Relaxed point defects in Sc4Hf3O12 (P-1)

Each is one defect in a periodic cell, named by the atoms that it adds and removes. Nearby atoms may have rearranged, and its site needn't be the most stable one. Unless it was free, the lattice is the bulk crystal's, which may come from another functional.

Hf in place of one O atom (Hf19O71Sc24, charge +2, atomic moments summing to 1.7 μB), loosely relaxed in r2SCAN:
114
Lattice="-7.1892 6.068 -0.0024 1.984 2.3596 -11.8184 -4.0895 -12.127 0.0025" pbc="T T T"
O -2.862 -8.807 -11.407
O -3.893 -2.734 -11.41
O -7.853 -1.292 -11.355
O -1.674 -1.286 -11.387
O -4.932 3.322 -11.395
O -2.73 4.772 -11.391
Sc -5.798 -1.905 -11.163
Sc -0.668 4.152 -11.189
Sc 0.38 -1.895 -11.131
O -5.951 -4.456 -10.818
O -0.79 1.573 -10.768
Hf -3.909 -4.795 -10.732
Hf -4.914 1.295 -10.699
Hf 1.253 1.282 -10.731
O -6.977 1.571 -10.725
O -3.462 -6.632 -9.947
O -4.52 -0.543 -9.946
O -5.497 5.526 -9.946
Sc -1.759 -7.799 -9.711
Sc -2.776 -1.666 -9.739
Sc -3.763 4.294 -9.685
O -8.659 -3.835 -9.449
O -2.492 -3.822 -9.432
O -3.521 2.201 -9.422
O -6.36 -2.314 -9.176
O -0.214 -2.275 -9.158
O -1.315 3.775 -9.225
Hf -6.752 -4.28 -8.934
Hf -1.575 1.783 -8.885
Hf -7.705 1.807 -8.839
O -4.77 -4.844 -8.557
O -6.982 -6.321 -8.483
O -8.018 -0.242 -8.458
O -1.908 -0.208 -8.509
O -5.768 1.327 -8.403
O 0.393 1.312 -8.433
Sc -4.568 -6.889 -8.09
Sc -5.554 -0.762 -8.058
Sc -6.499 5.322 -8.086
O -3.749 -1.82 -7.805
O -4.759 4.139 -7.767
O -2.762 -8.008 -7.735
Sc -3.465 -3.749 -7.546
O -7.391 -4.166 -6.994
Sc -9.582 -3.885 -7.031
O -2.333 1.938 -6.964
Sc -4.454 2.237 -7.043
O -1.271 -3.991 -6.911
Hf -7.632 -6.666 -6.57
Hf -8.626 -0.88 -6.611
Hf -2.544 -0.546 -6.572
O -6.597 -1.395 -6.364
O -0.471 -1.095 -6.388
O -5.586 -7.334 -6.318
O -4.409 0.214 -6.324
O -5.388 6.274 -6.344
O -3.88 -9.928 -5.489
O -5.945 2.182 -5.464
O -4.746 -4.001 -5.436
O -8.737 -2.585 -5.444
O -2.598 -2.327 -5.43
O -3.67 3.677 -5.444
Hf -0.417 -2.799 -5.319
Hf -2.568 -4.593 -5.212
Hf -6.699 -3.223 -5.25
Hf -1.676 2.93 -5.24
O -7.028 -5.575 -4.87
O -1.855 0.508 -4.862
Sc -5.884 0.115 -4.8
O -8.141 0.16 -4.83
Sc 0.303 0.235 -4.77
Sc -4.998 -6.03 -4.593
O -4.566 -7.902 -3.991
O -5.59 -1.77 -4.04
O -6.525 4.398 -4.016
Sc -2.765 -8.968 -3.758
Sc -3.86 -2.772 -3.675
Sc -4.75 3.109 -3.734
O -1.203 -3.596 -3.551
O -9.686 -4.952 -3.389
O -4.563 1 -3.421
O -3.486 -5.053 -3.343
O -7.317 -3.518 -3.31
O -2.362 2.591 -3.318
Hf -7.76 -5.494 -2.915
Hf -2.599 0.569 -2.939
Hf -8.662 0.494 -2.763
O -8.013 -7.489 -2.596
O -8.999 -1.469 -2.574
O -2.786 -1.446 -2.58
O -5.771 -5.927 -2.436
O -6.766 0.117 -2.367
O -0.654 0.169 -2.411
Sc -5.536 -8.046 -2.095
Sc -6.576 -1.995 -2.099
Sc -7.61 4.119 -2.14
O -3.783 -9.212 -1.855
O -5.861 2.878 -1.909
O -4.807 -3.147 -1.849
O -8.517 -5.25 -1.06
Hf -10.565 -4.985 -1.118
Hf -4.406 -5.005 -1.098
O -3.377 0.771 -1.06
Hf -5.415 1.062 -1.086
O -2.348 -5.322 -0.993
Sc -8.665 -7.896 -0.649
Sc -9.686 -1.838 -0.591
Sc -3.506 -1.809 -0.615
O -6.465 5.088 -0.466
O -6.597 -8.5 -0.417
O -4.402 -7.035 -0.425
O -1.444 -2.452 -0.441
O -7.629 -2.417 -0.41
O -5.405 -0.974 -0.395

Hf in place of one O atom (Hf19O71Sc24, charge +4), loosely relaxed in r2SCAN:
114
Lattice="-7.1892 6.068 -0.0024 1.984 2.3596 -11.8184 -4.0895 -12.127 0.0025" pbc="T T T"
O -2.839 -8.78 -11.407
O -3.845 -2.737 -11.41
O -7.818 -1.273 -11.449
O -1.668 -1.256 -11.404
O -2.729 4.82 -11.354
Sc -5.747 -1.842 -11.26
O -4.908 3.346 -11.342
Sc 0.383 -1.855 -11.175
Sc -0.673 4.159 -11.201
Hf -3.81 -4.774 -10.774
O -5.856 -4.463 -10.795
O -6.959 1.523 -10.756
O -0.795 1.639 -10.768
Hf -4.908 1.271 -10.707
Hf 1.243 1.314 -10.727
O -4.478 -0.568 -9.962
O -3.453 -6.616 -9.934
O -5.533 5.549 -9.908
Sc -8.82 -1.708 -9.743
Sc -2.722 -1.748 -9.714
Sc -3.836 4.285 -9.731
O -8.685 -3.817 -9.392
O -3.554 2.196 -9.41
O -2.532 -3.877 -9.345
O -6.5 -2.19 -9.283
O -0.303 -2.289 -9.235
O -1.407 3.827 -9.204
Hf -6.782 -4.138 -9.087
Hf -7.708 1.781 -8.907
Hf -1.62 1.79 -8.907
O -8.141 -0.191 -8.477
O -1.827 -0.234 -8.503
O -4.825 -4.765 -8.356
O -5.783 1.239 -8.438
O 0.349 1.358 -8.423
Sc -4.288 -7.115 -8.158
O -7.207 -5.952 -8.076
Sc -5.491 -0.81 -8.066
Sc 0.5 -0.751 -8.107
O -2.628 -8.053 -7.78
O -3.7 -1.913 -7.807
O -4.871 4.034 -7.819
Sc -3.23 -3.754 -7.138
Sc -4.496 2.111 -7.071
Sc -9.669 -3.886 -7.023
O -2.341 1.859 -6.973
O -1.246 -4.172 -6.931
Hf -5.724 -5.278 -6.648
Hf -8.701 -0.55 -6.558
Hf -2.509 -0.561 -6.577
O -5.756 -7.398 -6.461
Hf -3.885 5.126 -6.479
O -3.502 -5.862 -6.384
O -0.521 -1.292 -6.363
O -6.687 -1.186 -6.375
O -4.398 0.154 -6.346
O -5.502 6.24 -6.344
O -3.884 -9.958 -5.496
O -8.768 -2.46 -5.519
O -2.657 -2.409 -5.486
O -5.978 2.151 -5.486
O -4.942 -3.942 -5.374
O -3.717 3.452 -5.419
Hf -1.671 2.882 -5.258
Hf -0.602 -3.057 -5.247
Hf -6.784 -2.865 -5.195
O -7.045 -5.58 -5.048
O -1.865 0.472 -4.868
Sc -5.865 0.186 -4.793
O -8.06 0.379 -4.823
Sc 0.243 0.135 -4.73
Sc -4.659 -5.969 -4.254
O -4.53 -7.893 -4.072
O -6.57 4.311 -4.055
O -5.513 -1.72 -4.05
Sc -2.711 -9 -3.774
Sc -3.728 -2.841 -3.743
Sc -4.857 3.102 -3.715
O -9.667 -5.006 -3.437
O -4.569 1.048 -3.381
O -1.205 -3.457 -3.343
O -7.406 -3.447 -3.325
O -2.267 2.572 -3.327
O -3.44 -4.893 -3.234
Hf -7.748 -5.476 -2.985
Hf -8.649 0.596 -2.874
Hf -2.606 0.576 -2.933
O -7.992 -7.477 -2.678
O -9.121 -1.366 -2.687
O -2.841 -1.416 -2.609
O -5.731 -5.914 -2.489
O -0.641 0.164 -2.425
O -6.778 0.145 -2.339
Sc -5.517 -8.09 -2.118
Sc -6.475 -1.952 -2.097
Sc -7.587 4.137 -2.129
O -3.757 -9.218 -1.913
O -4.783 -3.124 -1.88
O -5.836 2.926 -1.856
O -8.46 -5.286 -1.11
Hf -10.541 -4.982 -1.131
Hf -4.332 -4.946 -1.085
O -3.378 0.794 -1.054
Hf -5.416 1.087 -1.079
O -2.3 -5.325 -0.989
Sc -8.628 -7.856 -0.688
Sc -9.654 -1.779 -0.691
Sc -3.498 -1.772 -0.634
O -4.38 -7.024 -0.459
O -7.601 -2.395 -0.474
O -6.573 -8.499 -0.442
O -1.441 -2.387 -0.422
O -5.395 -0.951 -0.394
O -6.417 5.126 -0.412

Hf in place of one O atom (Hf19O71Sc24, charge +6), loosely relaxed in r2SCAN:
114
Lattice="-7.1892 6.068 -0.0024 1.984 2.3596 -11.8184 -4.0895 -12.127 0.0025" pbc="T T T"
O -4.946 3.375 -11.499
O -2.904 -8.78 -11.419
Sc -5.601 -2.448 -11.413
O -1.63 -1.22 -11.427
O -5.235 -0.37 -11.366
O -2.755 4.791 -11.447
Sc 0.402 -1.774 -11.257
O -7.873 -1.262 -11.296
O -3.697 -2.726 -11.231
Sc -0.759 4.156 -11.229
O -5.865 -4.401 -10.778
Hf -4.712 1.563 -10.789
O -0.773 1.615 -10.759
Hf -3.818 -4.833 -10.662
Hf 1.3 1.282 -10.744
O -6.938 1.485 -10.707
O -5.473 5.526 -9.952
O -3.616 -6.664 -9.911
Hf -6.75 -0.413 -9.947
Sc -2.091 -7.937 -9.682
Sc -2.395 -1.848 -9.67
Sc -3.644 4.386 -9.659
O -8.526 -3.795 -9.539
O -2.302 -3.961 -9.429
O -3.504 2.207 -9.398
O -0.257 -2.225 -9.23
O -6.029 -2.139 -9.234
O -1.428 3.839 -9.211
Hf -1.481 1.827 -8.866
Hf -6.666 -4.221 -8.823
Hf -7.695 1.969 -8.696
O -8.197 -0.243 -8.575
O -5.694 0.848 -8.571
O -1.873 -0.169 -8.548
O -6.965 -6.199 -8.411
O -4.678 -4.69 -8.448
O 0.469 1.366 -8.433
Sc -6.419 5.359 -8.057
Sc -4.58 -6.8 -8.019
O -3.512 -1.942 -7.84
O -4.722 4.077 -7.807
O -2.789 -8.014 -7.747
Sc -5.224 -0.975 -7.557
O -7.427 -3.877 -7.014
Sc -9.579 -3.801 -6.956
Sc -3.402 -3.847 -6.973
Sc -4.376 2.206 -6.969
O -1.263 -4.159 -6.892
O -2.283 1.894 -6.941
Hf -2.352 -0.543 -6.561
Hf -7.63 -6.755 -6.53
Hf -8.731 -0.648 -6.52
O -0.42 -1.312 -6.439
O -5.355 6.272 -6.371
O -5.618 -7.383 -6.336
O -3.369 -5.865 -6.337
O -6.677 -1.271 -6.3
O -4.276 0.154 -6.205
O -4.884 -3.826 -5.488
O -5.955 2.14 -5.531
O -3.67 3.606 -5.475
O -3.835 -9.925 -5.448
O -8.811 -2.365 -5.392
O -2.591 -2.359 -5.445
Hf -6.777 -3.116 -5.206
Hf -0.591 -3.042 -5.218
Hf -1.597 2.956 -5.232
O -6.963 -5.551 -4.942
O -1.743 0.448 -4.869
Sc -4.808 -5.912 -4.791
Sc 0.349 0.163 -4.79
O -8.083 0.373 -4.844
Sc -5.942 0.178 -4.657
O -6.581 4.321 -4.07
O -4.533 -7.78 -3.997
O -5.585 -1.757 -4.01
Sc -3.755 -2.891 -3.773
Sc -4.812 3.169 -3.786
Sc -2.764 -8.954 -3.72
O -9.704 -4.958 -3.41
O -4.567 1.108 -3.368
O -3.55 -5.003 -3.338
O -7.381 -3.494 -3.288
O -1.211 -3.5 -3.317
O -2.254 2.577 -3.347
Hf -7.745 -5.512 -3.037
Hf -2.588 0.566 -2.99
Hf -1.567 -5.489 -2.944
O -7.927 -7.508 -2.664
O -2.838 -1.424 -2.657
O -8.868 -1.475 -2.492
O -6.784 0.181 -2.489
O -0.666 0.172 -2.404
O -5.878 -5.819 -2.284
Sc -6.518 -1.946 -2.211
Sc -7.586 4.148 -2.161
Sc -5.635 -7.975 -2.142
O -4.794 -3.093 -1.877
O -5.821 2.983 -1.924
O -3.763 -9.149 -1.832
Hf -5.39 1.133 -1.261
O -8.599 -5.336 -1.161
Hf -10.638 -4.976 -1.176
Hf -4.38 -4.926 -1.15
O -3.38 0.729 -1.092
O -2.36 -5.398 -1.011
Sc -8.654 -7.862 -0.689
Sc -2.656 -7.682 -0.737
Sc -3.474 -1.717 -0.682
O -1.438 -2.377 -0.457
O -5.44 -0.923 -0.511
O -6.45 5.126 -0.452
O -6.601 -8.468 -0.405
O -4.457 -7.002 -0.449

Hf in place of one O atom (Hf19O71Sc24, charge -2), loosely relaxed in r2SCAN:
114
Lattice="-7.1892 6.068 -0.0024 1.984 2.3596 -11.8184 -4.0895 -12.127 0.0025" pbc="T T T"
O -2.869 -8.806 -11.407
O -3.905 -2.734 -11.39
O -7.858 -1.276 -11.356
O -1.668 -1.314 -11.382
O -4.935 3.319 -11.385
O -2.748 4.77 -11.395
Sc -5.793 -1.902 -11.178
Sc 0.357 -1.942 -11.182
Sc -0.667 4.155 -11.166
O -5.972 -4.442 -10.844
O -0.794 1.576 -10.769
Hf -3.911 -4.78 -10.718
Hf -4.919 1.295 -10.686
Hf 1.25 1.283 -10.733
O -6.976 1.582 -10.727
O -5.507 5.525 -9.954
O -3.402 -6.618 -9.948
O -4.51 -0.541 -9.932
Sc -1.692 -7.782 -9.651
Sc -2.777 -1.694 -9.727
Sc -3.784 4.298 -9.703
O -8.655 -3.84 -9.444
O -2.489 -3.83 -9.437
O -3.497 2.21 -9.444
O -6.389 -2.304 -9.2
O -0.202 -2.285 -9.184
O -1.268 3.786 -9.218
Hf -6.738 -4.289 -8.945
Hf -1.557 1.811 -8.877
Hf -7.732 1.791 -8.821
O -4.77 -4.816 -8.605
O -7.025 -6.31 -8.538
O -1.873 -0.206 -8.52
O -7.968 -0.229 -8.421
O -5.756 1.348 -8.421
O 0.404 1.306 -8.436
Sc -6.527 5.305 -8.085
Sc -4.429 -6.844 -8.024
Sc -5.568 -0.763 -8.045
O -3.735 -1.813 -7.807
O -4.755 4.149 -7.78
O -2.732 -8.051 -7.733
Sc -3.457 -3.786 -7.46
O -7.351 -4.245 -6.996
Sc -9.538 -3.883 -7.029
O -1.292 -3.882 -6.962
O -2.348 1.973 -6.986
Sc -4.468 2.261 -7.035
Hf -7.603 -6.634 -6.594
Hf -2.531 -0.564 -6.572
Hf -8.645 -0.883 -6.484
O -5.594 -7.355 -6.362
O -6.523 -1.483 -6.378
O -0.468 -1.124 -6.375
O -4.387 0.243 -6.362
O -5.391 6.263 -6.344
O -3.901 -9.906 -5.53
O -4.736 -3.979 -5.464
O -5.879 2.256 -5.464
O -8.675 -2.668 -5.419
O -2.605 -2.217 -5.388
O -3.666 3.711 -5.435
Hf -0.499 -2.909 -5.298
Hf -2.584 -4.765 -5.231
Hf -6.627 -3.245 -5.239
Hf -1.718 2.91 -5.226
O -7.032 -5.609 -4.87
O -7.791 0.368 -4.933
O -1.862 0.573 -4.868
Sc -5.82 0.089 -4.816
Sc 0.31 0.229 -4.784
Sc -4.912 -6.056 -4.638
O -4.703 -7.951 -3.961
O -5.551 -1.776 -4.014
O -6.577 4.397 -3.997
Sc -2.835 -8.829 -3.834
Sc -3.79 -2.851 -3.701
Sc -4.793 3.127 -3.745
O -1.31 -3.56 -3.476
O -9.69 -4.916 -3.421
O -4.587 1.014 -3.38
O -7.189 -3.565 -3.28
O -2.441 2.587 -3.294
O -3.628 -5 -3.25
Hf -8.764 0.39 -2.969
Hf -7.77 -5.482 -2.943
Hf -2.62 0.568 -2.927
O -8.064 -7.482 -2.581
O -2.789 -1.43 -2.553
O -8.928 -1.59 -2.531
O -5.834 -5.968 -2.352
O -0.675 0.19 -2.403
O -6.813 0.099 -2.341
Sc -0.501 -1.984 -2.189
Sc -5.589 -8.047 -2.075
Sc -6.572 -1.978 -2.106
O -5.896 2.881 -1.902
O -3.825 -9.195 -1.849
O -4.795 -3.113 -1.797
Hf -4.381 -5.011 -1.167
O -8.538 -5.21 -1.078
Hf -10.579 -4.959 -1.131
O -3.39 0.791 -1.055
Hf -5.457 1.044 -1.127
O -2.345 -5.369 -1.045
Sc -8.703 -7.908 -0.65
Sc -9.678 -1.814 -0.6
Sc -3.521 -1.832 -0.614
O -6.623 -8.504 -0.387
O -4.406 -7.04 -0.404
O -1.454 -2.454 -0.429
O -7.607 -2.417 -0.376
O -5.398 -0.961 -0.372
O -6.47 5.106 -0.45

Hf in place of one O atom (Hf19O71Sc24, charge +3, atomic moments summing to 0.8 μB), loosely relaxed in r2SCAN:
114
Lattice="-7.1892 6.068 -0.0024 1.984 2.3596 -11.8184 -4.0895 -12.127 0.0025" pbc="T T T"
O -2.86 -8.813 -11.407
O -3.894 -2.738 -11.401
O -1.684 -1.28 -11.385
O -4.936 3.311 -11.403
O -2.734 4.768 -11.394
O -7.855 -1.293 -11.345
Sc -0.669 4.145 -11.194
Sc -5.803 -1.912 -11.149
Sc 0.379 -1.898 -11.132
O -5.953 -4.452 -10.822
O -0.79 1.572 -10.768
Hf -3.914 -4.807 -10.729
Hf -4.917 1.288 -10.69
Hf 1.254 1.279 -10.73
O -6.982 1.577 -10.72
O -5.5 5.519 -9.951
O -3.472 -6.644 -9.947
O -4.52 -0.552 -9.932
Sc -1.768 -7.802 -9.708
Sc -2.77 -1.668 -9.724
Sc -3.763 4.291 -9.688
O -8.664 -3.838 -9.442
O -2.493 -3.833 -9.433
O -3.528 2.197 -9.413
O -6.364 -2.319 -9.162
O -0.226 -2.275 -9.158
O -1.33 3.769 -9.232
Hf -6.757 -4.286 -8.94
Hf -1.577 1.777 -8.887
Hf -7.703 1.807 -8.833
O -4.771 -4.855 -8.566
O -6.976 -6.329 -8.481
O -1.917 -0.208 -8.505
O -8.038 -0.236 -8.444
O -5.774 1.317 -8.398
O 0.39 1.306 -8.437
Sc -4.59 -6.904 -8.105
Sc -6.5 5.318 -8.091
Sc -5.548 -0.774 -8.049
O -3.735 -1.844 -7.782
O -4.762 4.138 -7.768
O -2.78 -8.013 -7.727
Sc -3.457 -3.777 -7.568
Sc -4.447 2.236 -7.06
O -7.388 -4.176 -6.995
Sc -9.59 -3.897 -7.038
O -2.331 1.918 -6.961
O -1.298 -3.959 -6.892
Hf -7.635 -6.669 -6.572
Hf -8.64 -0.899 -6.612
Hf -2.542 -0.527 -6.567
O -6.614 -1.392 -6.357
O -0.479 -1.087 -6.39
O -5.579 -7.33 -6.313
O -4.415 0.207 -6.323
O -5.388 6.27 -6.343
O -3.874 -9.925 -5.488
O -4.697 -4.017 -5.464
O -5.938 2.184 -5.474
O -3.662 3.675 -5.452
O -8.73 -2.6 -5.446
O -2.602 -2.316 -5.366
Hf -6.713 -3.237 -5.265
Hf -7.572 3.293 -5.321
Hf -2.574 -4.527 -5.183
Hf -1.67 2.928 -5.244
O -7.017 -5.57 -4.871
O -8.206 0.172 -4.863
O -1.849 0.517 -4.856
Sc -5.887 0.144 -4.808
Sc 0.308 0.245 -4.763
Sc -5.009 -6.041 -4.594
O -5.607 -1.755 -4.051
O -4.555 -7.898 -3.992
O -6.506 4.406 -4.013
Sc -2.76 -8.971 -3.751
Sc -4.728 3.112 -3.732
O -1.18 -3.629 -3.6
Sc -3.911 -2.645 -3.644
O -3.45 -5.073 -3.419
O -9.677 -4.947 -3.388
O -4.549 0.997 -3.441
O -7.304 -3.519 -3.321
O -2.361 2.605 -3.319
Hf -7.756 -5.491 -2.909
Hf -2.586 0.595 -2.931
Hf -8.656 0.486 -2.754
O -8.001 -7.483 -2.593
O -8.97 -1.477 -2.563
O -2.788 -1.43 -2.572
O -5.752 -5.917 -2.45
O -6.757 0.117 -2.396
O -0.644 0.172 -2.411
Sc -5.528 -8.04 -2.092
Sc -6.61 -1.996 -2.089
Sc -7.581 4.131 -2.125
O -3.776 -9.209 -1.854
O -4.795 -3.16 -1.883
O -5.854 2.875 -1.917
O -8.511 -5.24 -1.059
Hf -10.56 -4.982 -1.111
Hf -4.425 -5.006 -1.065
O -3.384 0.768 -1.06
Hf -5.42 1.058 -1.084
O -2.366 -5.315 -1.008
Sc -8.659 -7.902 -0.648
Sc -9.69 -1.843 -0.58
Sc -3.503 -1.806 -0.6
O -6.461 5.084 -0.47
O -6.595 -8.504 -0.418
O -4.405 -7.035 -0.424
O -1.444 -2.455 -0.449
O -7.632 -2.424 -0.397
O -5.414 -0.986 -0.406

Hf in place of one O atom (Hf19O71Sc24, charge +1, atomic moments summing to 0.9 μB), loosely relaxed in r2SCAN:
114
Lattice="-7.1892 6.068 -0.0024 1.984 2.3596 -11.8184 -4.0895 -12.127 0.0025" pbc="T T T"
O -2.862 -8.806 -11.411
O -3.894 -2.734 -11.411
O -7.852 -1.292 -11.361
O -1.67 -1.288 -11.39
O -4.93 3.325 -11.388
O -2.731 4.775 -11.389
Sc -5.794 -1.904 -11.171
Sc -0.667 4.154 -11.187
Sc 0.381 -1.891 -11.136
O -5.951 -4.457 -10.823
O -0.788 1.574 -10.765
Hf -3.906 -4.79 -10.736
Hf -4.912 1.294 -10.696
Hf 1.257 1.282 -10.737
O -6.969 1.561 -10.728
O -3.454 -6.63 -9.952
O -4.517 -0.545 -9.947
O -5.493 5.531 -9.942
Sc -1.75 -7.798 -9.712
Sc -2.774 -1.674 -9.741
Sc -3.763 4.294 -9.684
O -8.653 -3.837 -9.458
O -2.486 -3.828 -9.447
O -3.514 2.204 -9.428
O -6.361 -2.312 -9.185
O -0.209 -2.273 -9.17
O -1.307 3.777 -9.225
Hf -6.747 -4.279 -8.937
Hf -1.573 1.784 -8.878
Hf -7.703 1.806 -8.843
O -4.766 -4.841 -8.563
O -6.982 -6.319 -8.485
O -8.013 -0.241 -8.46
O -1.915 -0.206 -8.512
O -5.761 1.328 -8.407
O 0.394 1.309 -8.425
Sc -4.554 -6.882 -8.082
Sc -5.55 -0.766 -8.054
Sc -6.502 5.317 -8.077
O -3.745 -1.832 -7.81
O -4.755 4.138 -7.767
O -2.758 -8.016 -7.743
Sc -3.441 -3.769 -7.535
O -7.391 -4.169 -7.001
Sc -9.58 -3.886 -7.023
O -1.267 -3.932 -6.955
O -2.337 1.955 -6.965
Sc -4.459 2.238 -7.031
Hf -7.622 -6.659 -6.567
Hf -8.641 -0.873 -6.61
Hf -2.546 -0.567 -6.564
O -6.594 -1.406 -6.371
O -0.481 -1.093 -6.388
O -5.586 -7.341 -6.325
O -4.41 0.213 -6.33
O -5.386 6.271 -6.341
O -3.885 -9.931 -5.492
O -4.741 -3.996 -5.451
O -5.944 2.178 -5.459
O -8.733 -2.596 -5.441
O -2.622 -2.309 -5.411
O -3.672 3.686 -5.438
Hf -6.69 -3.232 -5.253
Hf -0.458 -2.838 -5.328
Hf -2.541 -4.611 -5.196
Hf -1.677 2.937 -5.237
O -7.023 -5.561 -4.877
O -1.865 0.512 -4.864
Sc -5.889 0.106 -4.804
O -8.099 0.167 -4.835
Sc 0.295 0.22 -4.772
Sc -4.948 -6.017 -4.591
O -4.57 -7.905 -3.987
O -5.592 -1.774 -4.035
O -6.532 4.396 -4.011
Sc -2.768 -8.961 -3.767
Sc -3.853 -2.794 -3.669
Sc -4.777 3.114 -3.743
O -1.21 -3.597 -3.512
O -9.691 -4.953 -3.391
O -4.573 1.002 -3.412
O -3.52 -5.017 -3.271
O -7.312 -3.522 -3.307
O -2.361 2.589 -3.315
Hf -7.757 -5.498 -2.928
Hf -2.607 0.568 -2.942
Hf -8.678 0.499 -2.768
O -8.023 -7.492 -2.602
O -8.999 -1.476 -2.576
O -2.792 -1.446 -2.573
O -5.788 -5.934 -2.416
O -6.779 0.119 -2.354
O -0.662 0.17 -2.412
Sc -7.624 4.106 -2.163
Sc -5.539 -8.044 -2.098
Sc -6.581 -1.992 -2.104
O -3.787 -9.212 -1.855
O -5.867 2.879 -1.904
O -4.824 -3.132 -1.826
O -8.516 -5.249 -1.068
Hf -10.564 -4.986 -1.128
Hf -4.396 -5.002 -1.12
O -3.378 0.774 -1.058
Hf -5.418 1.062 -1.088
O -2.338 -5.346 -0.975
Sc -8.669 -7.895 -0.655
Sc -9.684 -1.831 -0.597
Sc -3.51 -1.808 -0.612
O -6.463 5.092 -0.465
O -6.599 -8.501 -0.418
O -4.401 -7.036 -0.428
O -7.625 -2.417 -0.411
O -1.443 -2.449 -0.437
O -5.404 -0.965 -0.389

Hf in place of one O atom (Hf19O71Sc24, charge +5, atomic moments summing to 0.9 μB), loosely relaxed in r2SCAN:
114
Lattice="-7.1892 6.068 -0.0024 1.984 2.3596 -11.8184 -4.0895 -12.127 0.0025" pbc="T T T"
O -5.259 -0.306 -11.536
O -4.923 3.401 -11.524
O -2.901 -8.783 -11.403
Sc -5.65 -2.394 -11.357
O -1.628 -1.224 -11.408
O -2.742 4.805 -11.446
O -7.917 -1.222 -11.303
O -3.711 -2.707 -11.209
Sc 0.401 -1.803 -11.244
Sc -0.746 4.17 -11.223
O -5.878 -4.421 -10.768
O -6.883 1.554 -10.76
Hf -4.705 1.577 -10.837
O -0.773 1.613 -10.763
Hf -3.833 -4.817 -10.674
Hf 1.299 1.278 -10.731
Hf -6.708 -0.383 -9.988
O -3.614 -6.653 -9.909
O -5.473 5.517 -9.948
Sc -2.067 -7.916 -9.667
Sc -2.375 -1.883 -9.651
Sc -3.637 4.39 -9.662
O -8.532 -3.791 -9.519
O -2.302 -3.995 -9.45
O -3.498 2.209 -9.423
O -0.251 -2.259 -9.223
O -6.032 -2.154 -9.193
O -1.423 3.834 -9.209
Hf -1.488 1.819 -8.873
Hf -6.655 -4.2 -8.817
Hf -7.684 1.887 -8.724
O -8.184 -0.294 -8.54
O -1.865 -0.179 -8.545
O -5.661 0.854 -8.548
O -6.959 -6.198 -8.41
O -4.676 -4.687 -8.434
O 0.462 1.348 -8.438
Sc -6.435 5.329 -8.063
Sc -4.584 -6.797 -8.024
O -3.513 -1.946 -7.838
O -4.716 4.072 -7.809
O -2.813 -8.026 -7.738
Sc -5.248 -0.989 -7.567
O -7.435 -3.905 -6.994
Sc -9.582 -3.814 -6.968
Sc -3.393 -3.848 -6.969
Sc -4.394 2.185 -6.987
O -1.262 -4.149 -6.901
O -2.295 1.886 -6.948
Hf -2.365 -0.549 -6.561
Hf -7.634 -6.75 -6.533
Hf -8.735 -0.661 -6.524
O -0.429 -1.312 -6.431
O -5.365 6.261 -6.374
O -5.622 -7.381 -6.337
O -3.369 -5.866 -6.334
O -6.678 -1.28 -6.272
O -4.283 0.14 -6.191
O -3.843 -9.93 -5.457
O -4.891 -3.824 -5.485
O -5.952 2.137 -5.524
O -3.671 3.605 -5.479
O -8.816 -2.378 -5.392
O -2.597 -2.361 -5.438
Hf -6.784 -3.12 -5.192
Hf -0.594 -3.051 -5.229
Hf -1.603 2.956 -5.241
O -6.968 -5.56 -4.925
O -1.745 0.445 -4.87
Sc -4.812 -5.909 -4.791
Sc 0.348 0.16 -4.794
O -8.083 0.38 -4.849
Sc -5.942 0.167 -4.651
O -6.582 4.321 -4.071
O -4.533 -7.78 -4.006
O -5.591 -1.762 -3.985
Sc -3.766 -2.89 -3.767
Sc -4.814 3.173 -3.793
Sc -2.77 -8.959 -3.723
O -9.701 -4.959 -3.419
O -3.551 -4.997 -3.355
O -4.565 1.11 -3.365
O -2.249 2.578 -3.354
O -7.384 -3.493 -3.272
O -1.208 -3.496 -3.32
Hf -7.748 -5.508 -3.014
Hf -2.581 0.569 -2.988
Hf -1.572 -5.483 -2.949
O -7.922 -7.508 -2.668
O -2.834 -1.421 -2.652
O -8.884 -1.465 -2.509
O -6.79 0.185 -2.48
O -0.662 0.175 -2.395
O -5.87 -5.82 -2.289
Sc -6.529 -1.952 -2.169
Sc -7.585 4.148 -2.155
Sc -5.628 -7.972 -2.147
O -4.788 -3.093 -1.866
O -5.815 2.997 -1.926
O -3.767 -9.15 -1.843
Hf -5.372 1.15 -1.27
Hf -10.64 -4.968 -1.154
O -8.613 -5.356 -1.142
Hf -4.396 -4.925 -1.128
O -3.356 0.76 -1.095
O -2.374 -5.377 -1.026
Sc -8.647 -7.837 -0.683
Sc -2.64 -7.678 -0.737
Sc -3.462 -1.732 -0.677
O -4.453 -6.995 -0.451
O -1.435 -2.391 -0.451
O -5.399 -0.893 -0.532
O -6.592 -8.463 -0.415
O -6.459 5.122 -0.441
